Relaxed structures from a DFT study of the aqueous oxidation of the Ge-Si bond of GeH2(OH)-SiH3 (a cluster model of SiGe) by peracetic acid; 3 further explicit waters, multistep oxidation

They can include metastable forms and fragments. Learned potentials proposed many of the starting structures.

The reactants' complex (2 C, 1 Ge, 16 H, 7 O and 1 Si atoms, singlet), relaxed in B3LYP-D4 in a continuum of water:
27
pbc="F F F"
O 0.79 1.094 -0.309
Ge 1.12 1.91 1.308
Si -0.35 0.807 2.839
O -1.566 0.611 -1.278
O -2.296 0.184 -0.126
C -2.377 -1.163 -0.005
C -3.253 -1.532 1.153
O -1.813 -1.938 -0.75
O 1.091 -1.624 -0.643
O 2.394 1.594 -2.419
O 2.343 -1.081 -3.024
H 1.402 1.38 -1.042
H 2.617 1.682 1.594
H 0.845 3.414 1.109
H -1.716 1.375 2.75
H 0.168 0.993 4.218
H -0.388 -0.64 2.515
H -0.654 0.833 -0.884
H -2.711 -2.251 1.784
H -4.149 -2.033 0.754
H -3.552 -0.656 1.741
H 0.163 -1.889 -0.778
H 1.021 -0.668 -0.411
H 2.478 0.646 -2.694
H 3.29 1.869 -2.173
H 3.198 -1.537 -3.04
H 1.904 -1.381 -2.187

The products' complex (2 C, 1 Ge, 16 H, 7 O and 1 Si atoms, singlet), relaxed in B3LYP-D4 in a continuum of water:
27
pbc="F F F"
O -0.51 1.02 -1.7
Ge -1.888 -0.139 -1.612
Si -0.732 -2.56 0.119
O -1.582 -1.167 -0.147
O 1.9 0.093 -1.423
C 2.308 -0.241 -0.213
C 3.653 -0.907 -0.193
O 1.637 -0.044 0.798
O -0.203 1.728 1.961
O -0.918 3.196 -0.186
O -2.46 0.119 2.151
H -0.666 1.854 -1.173
H -3.182 0.614 -1.321
H -1.78 -1.036 -2.843
H -0.344 -2.589 1.548
H -1.583 -3.739 -0.181
H 0.475 -2.614 -0.741
H -2.242 -0.369 1.324
H 4.014 -1.017 0.836
H 4.371 -0.329 -0.794
H 3.558 -1.901 -0.659
H 0.418 1.114 1.515
H -1.018 1.191 2.101
H -0.638 2.756 0.663
H -0.267 3.896 -0.341
H -3.278 0.598 1.949
H 0.957 0.474 -1.439

An intermediate (2 C, 1 Ge, 16 H, 7 O and 1 Si atoms, singlet), relaxed in B3LYP-D4 in a continuum of water:
27
pbc="F F F"
O -2.488 -0.246 -0.888
Ge -1.43 -1.71 -1.598
Si 0.947 -1.791 -1.24
O 0.663 -0.278 -0.091
O 1.936 0.208 0.409
C 2.086 1.53 0.284
C 3.41 1.982 0.827
O 1.244 2.271 -0.197
O -0.511 -0.818 2.311
O -3.083 -0.636 1.581
O -1.293 2.005 -1.212
H -2.757 -0.365 0.094
H -1.801 -1.557 -3.089
H -2.244 -2.882 -1.012
H 1.878 -0.991 -2.083
H 0.84 -3.001 -2.214
H 1.551 -2.559 -0.115
H -2.029 0.664 -0.981
H 4.038 1.14 1.139
H 3.921 2.57 0.05
H 3.221 2.644 1.686
H -1.749 2.764 -0.815
H -0.23 -1.709 2.568
H -2.164 -0.711 1.959
H -0.085 -0.657 1.43
H -3.483 0.136 2.01
H -0.39 2 -0.811

A reactant or product on its own (1 Ge, 6 H, 2 O and 1 Si atoms, singlet), relaxed in B3LYP-D4 in a continuum of water:
10
pbc="F F F"
O -1.061 -1.606 -1.136
Ge 0.625 -1.066 -0.782
O 0.524 0.045 0.637
Si -0.159 1.509 0.947
H -1.377 -2.264 -0.496
H 1.49 -2.234 -0.314
H 1.044 -0.261 -2.011
H 0.554 2.114 2.098
H -0.045 2.405 -0.234
H -1.596 1.359 1.291
